Relaxed structures: Fm-3m SrSe(100) on P-3m1 SrMg2As2(10-11)

8 cells of SrSe(100) on 4 of SrMg2As2(10-11), with [01-1] along [2-1-1-3]; the film is strained by −2.5% and −4.0% in the plane and +1.0% along its normal. The learned potential PET-MAD placed the film on the substrate, for up to three pairs of terminations. DFT then relaxed up to 6 Å on each side of the interface, with the rest of the substrate held and the rest of the film rigid, and the same atoms of each slab alone.

The interface (48 As, 48 Mg, 48 Se and 72 Sr atoms), relaxed in r2SCAN+rVV10:
216
Lattice="2.201 8.3142 0 -15.4069 8.3142 0 0 0 50.4" pbc="T T F"
Mg -6.604 4.292 6.849
Mg -2.203 4.292 6.849
Mg -13.208 12.606 6.849
Mg -8.806 12.606 6.849
As -8.805 5.594 7.262
As -4.403 5.594 7.262
As -0.001 5.594 7.262
As -11.006 13.909 7.262
Sr -11.007 7.932 7.528
Sr -6.605 7.932 7.528
Sr -2.203 7.932 7.528
Sr -13.208 16.247 7.528
As -2.203 1.861 7.761
As -13.208 10.175 7.761
As -8.806 10.175 7.761
As -4.404 10.175 7.761
Mg -4.403 3.101 8.6
Mg -0.001 3.102 8.6
Mg -11.006 11.416 8.6
Mg -6.604 11.416 8.6
Mg -8.805 6.01 9.907
Mg -4.402 6.01 9.907
Mg -0.001 6.01 9.907
Mg -11.006 14.324 9.907
As -11.007 7.33 10.655
As -6.605 7.331 10.655
As -2.203 7.331 10.655
As -13.208 15.645 10.655
Sr -2.203 1.328 10.928
Sr -13.208 9.642 10.928
Sr -8.806 9.642 10.928
Sr -4.404 9.642 10.928
As -4.403 3.625 11.197
As -0.001 3.625 11.197
As -11.006 11.939 11.197
As -6.604 11.939 11.197
Mg -6.603 4.927 11.919
Mg -2.201 4.927 11.919
Mg -13.206 13.241 11.919
Mg -8.804 13.241 11.919
Mg -11.005 7.78 13.307
Mg -6.603 7.78 13.307
Mg -2.201 7.78 13.307
Mg -13.206 16.094 13.307
As -13.206 9.079 14.066
As -8.804 9.079 14.066
As -4.402 9.079 14.066
As 0 9.079 14.066
Sr -4.402 3.07 14.307
Sr 0 3.07 14.307
Sr -11.005 11.384 14.307
Sr -6.603 11.384 14.307
As -6.603 5.376 14.547
As -2.201 5.376 14.547
As -13.206 13.69 14.547
As -8.804 13.69 14.547
Mg -8.804 6.675 15.306
Mg -4.402 6.675 15.306
Mg 0 6.675 15.306
Mg -11.005 14.989 15.306
Mg -2.201 1.213 16.695
Mg -13.206 9.528 16.695
Mg -8.804 9.528 16.695
Mg -4.402 9.528 16.695
As -4.402 2.513 17.454
As 0 2.513 17.454
As -11.005 10.827 17.454
As -6.603 10.827 17.454
Sr -6.603 4.818 17.694
Sr -2.201 4.818 17.694
Sr -13.206 13.132 17.694
Sr -8.804 13.132 17.694
As -8.804 7.124 17.935
As -4.402 7.124 17.935
As 0 7.124 17.935
As -11.005 15.438 17.935
Mg 0 0.109 18.694
Mg -11.005 8.423 18.694
Mg -6.603 8.423 18.694
Mg -2.201 8.423 18.694
Mg -4.402 2.961 20.082
Mg 0 2.961 20.082
Mg -11.005 11.276 20.082
Mg -6.603 11.276 20.082
As -2.224 4.229 20.824
As -6.612 4.258 20.833
As -13.207 12.594 20.813
As -8.791 12.616 20.807
Sr -10.992 14.911 21.05
Sr -4.42 6.542 21.098
Sr -0.028 6.513 21.096
Sr -8.787 6.605 21.081
As 0.018 0.553 21.329
As -2.222 8.82 21.319
As -10.972 8.905 21.332
As -6.601 8.873 21.336
Mg -2.223 1.787 22.02
Mg -13.173 10.214 22.099
Mg -8.771 10.246 22.078
Mg -4.394 10.154 22.06
Mg -2.246 4.626 23.439
Mg -6.598 4.738 23.437
Mg -13.156 13.096 23.442
Mg -8.721 13.214 23.392
As -10.979 14.555 24.166
As -0.097 5.831 24.322
As -8.792 6.142 24.313
As -4.46 5.88 24.374
Sr 2.085 8.152 24.372
Sr -2.302 8.102 24.484
Sr -6.633 8.352 24.522
Sr -10.952 8.503 24.48
As -2.201 2.089 24.635
As -4.385 10.552 24.674
As -12.969 10.761 24.707
As -8.679 10.789 24.686
Mg 0.079 3.284 25.133
Mg -4.339 3.391 25.308
Mg -10.748 12.243 25.291
Mg -6.457 12.05 25.35
Sr -5.427 5.818 27.641
Sr -1.335 4.888 27.737
Sr -9.574 6.68 27.688
Se -2.803 7.452 27.731
Se -6.962 8.316 27.741
Se 0.127 2.173 27.801
Sr -13.677 7.749 27.802
Sr -0.209 8.972 27.81
Se -11.111 9.252 27.801
Sr -4.374 9.95 27.828
Se -10.068 13.366 27.78
Se -3.974 3.256 27.918
Se 1.329 6.351 27.868
Sr -8.557 10.808 27.885
Sr -12.726 11.919 27.921
Se -5.932 12.452 27.902
Se -1.346 4.734 30.914
Se -5.471 5.764 30.901
Sr 1.267 6.289 30.95
Se -9.604 6.763 30.905
Sr -2.859 7.329 30.92
Se -13.719 7.826 30.934
Sr -6.986 8.327 30.929
Sr -11.11 9.353 30.95
Sr -10.015 13.519 30.945
Sr 0.15 2.121 30.958
Sr -3.966 3.181 30.985
Se -0.253 8.895 30.953
Se -4.378 9.911 30.965
Se -8.502 10.921 30.987
Se -12.634 11.966 30.986
Sr -5.884 12.503 30.982
Se 0.165 2.111 34.097
Se -3.962 3.151 34.097
Sr -1.349 4.71 34.097
Sr -5.475 5.749 34.097
Se 1.265 6.268 34.097
Sr -9.602 6.788 34.097
Se -2.862 7.308 34.097
Sr -13.729 7.827 34.097
Se -6.989 8.347 34.097
Sr -0.248 8.867 34.097
Se -11.115 9.386 34.097
Sr -4.375 9.906 34.097
Sr -8.502 10.945 34.097
Sr -12.629 11.984 34.097
Se -5.888 12.504 34.097
Se -10.015 13.543 34.097
Sr 0.165 2.111 37.255
Sr -3.962 3.151 37.255
Se -1.349 4.71 37.255
Se -5.475 5.749 37.255
Sr 1.265 6.268 37.255
Se -9.602 6.788 37.255
Sr -2.862 7.308 37.255
Se -13.729 7.827 37.255
Sr -6.989 8.347 37.255
Se -0.248 8.867 37.255
Sr -11.115 9.386 37.255
Se -4.375 9.906 37.255
Se -8.502 10.945 37.255
Se -12.629 11.984 37.255
Sr -5.888 12.504 37.255
Sr -10.015 13.543 37.255
Se 0.167 2.116 40.39
Se -3.96 3.155 40.39
Sr -1.345 4.714 40.416
Sr -5.472 5.753 40.416
Se 1.267 6.273 40.39
Sr -9.599 6.793 40.416
Se -2.86 7.312 40.39
Sr -13.726 7.832 40.416
Se -6.987 8.352 40.39
Sr -0.245 8.871 40.416
Se -11.113 9.391 40.39
Sr -4.371 9.91 40.416
Sr -8.498 10.95 40.416
Sr -12.625 11.989 40.416
Se -5.886 12.509 40.39
Se -10.013 13.548 40.39
Sr 0.168 2.116 43.484
Sr -3.959 3.156 43.484
Sr 1.269 6.274 43.484
Sr -2.858 7.313 43.484
Sr -6.985 8.352 43.484
Sr -11.112 9.391 43.484
Sr -5.885 12.509 43.484
Sr -10.011 13.548 43.484
Se -1.345 4.715 43.571
Se -5.471 5.755 43.571
Se -9.598 6.794 43.571
Se -13.725 7.833 43.571
Se -0.244 8.872 43.571
Se -4.371 9.912 43.571
Se -8.498 10.951 43.571
Se -12.625 11.99 43.571

The strained slab of Fm-3m SrSe(100) alone (48 Se and 48 Sr atoms), relaxed in r2SCAN+rVV10:
96
Lattice="2.201 8.3142 0 -15.4069 8.3142 0 0 0 28.8" pbc="T T F"
Se 0.166 2.115 6.508
Se -3.958 3.152 6.508
Se 1.267 6.27 6.51
Se -2.859 7.31 6.509
Se -6.986 8.351 6.51
Se -11.113 9.391 6.512
Se -5.886 12.507 6.507
Se -10.012 13.548 6.507
Sr -1.347 4.711 6.593
Sr -5.472 5.752 6.592
Sr -9.599 6.792 6.591
Sr -13.726 7.831 6.593
Sr -0.246 8.868 6.592
Sr -4.372 9.909 6.593
Sr -8.499 10.949 6.595
Sr -12.627 11.987 6.594
Sr 0.164 2.111 9.658
Sr -3.963 3.151 9.658
Se -1.35 4.71 9.686
Se -5.476 5.75 9.686
Sr 1.265 6.269 9.659
Se -9.602 6.79 9.686
Sr -2.862 7.307 9.658
Se -13.73 7.829 9.686
Sr -6.989 8.347 9.657
Se -0.249 8.867 9.685
Sr -11.115 9.387 9.659
Se -4.376 9.907 9.686
Se -8.502 10.948 9.686
Se -12.629 11.986 9.686
Sr -5.887 12.505 9.658
Sr -10.014 13.545 9.657
Se 0.164 2.109 12.819
Se -3.963 3.148 12.819
Sr -1.349 4.707 12.819
Sr -5.476 5.747 12.819
Se 1.264 6.266 12.819
Sr -9.603 6.786 12.819
Se -2.862 7.305 12.819
Sr -13.73 7.825 12.819
Se -6.989 8.345 12.819
Sr -0.249 8.864 12.819
Se -11.116 9.384 12.819
Sr -4.376 9.904 12.819
Sr -8.502 10.943 12.819
Sr -12.629 11.982 12.819
Se -5.889 12.502 12.819
Se -10.016 13.541 12.819
Sr 0.164 2.109 15.977
Sr -3.963 3.148 15.977
Se -1.349 4.707 15.977
Se -5.476 5.747 15.977
Sr 1.264 6.266 15.977
Se -9.603 6.786 15.977
Sr -2.862 7.305 15.977
Se -13.73 7.825 15.977
Sr -6.989 8.345 15.977
Se -0.249 8.864 15.977
Sr -11.116 9.384 15.977
Se -4.376 9.904 15.977
Se -8.502 10.943 15.977
Se -12.629 11.982 15.977
Sr -5.889 12.502 15.977
Sr -10.016 13.541 15.977
Se 0.166 2.114 19.112
Se -3.961 3.153 19.112
Sr -1.346 4.712 19.139
Sr -5.473 5.751 19.139
Se 1.266 6.271 19.112
Sr -9.6 6.79 19.139
Se -2.861 7.31 19.112
Sr -13.726 7.83 19.139
Se -6.987 8.35 19.112
Sr -0.245 8.869 19.139
Se -11.114 9.389 19.112
Sr -4.372 9.908 19.139
Sr -8.499 10.947 19.139
Sr -12.626 11.987 19.139
Se -5.887 12.507 19.112
Se -10.014 13.546 19.112
Sr 0.167 2.114 22.207
Sr -3.959 3.154 22.207
Sr 1.268 6.271 22.207
Sr -2.859 7.311 22.207
Sr -6.986 8.35 22.207
Sr -11.113 9.389 22.207
Sr -5.885 12.507 22.207
Sr -10.012 13.546 22.207
Se -1.346 4.713 22.293
Se -5.472 5.752 22.293
Se -9.599 6.792 22.293
Se -13.726 7.831 22.293
Se -0.245 8.87 22.293
Se -4.372 9.909 22.293
Se -8.499 10.949 22.293
Se -12.626 11.988 22.293
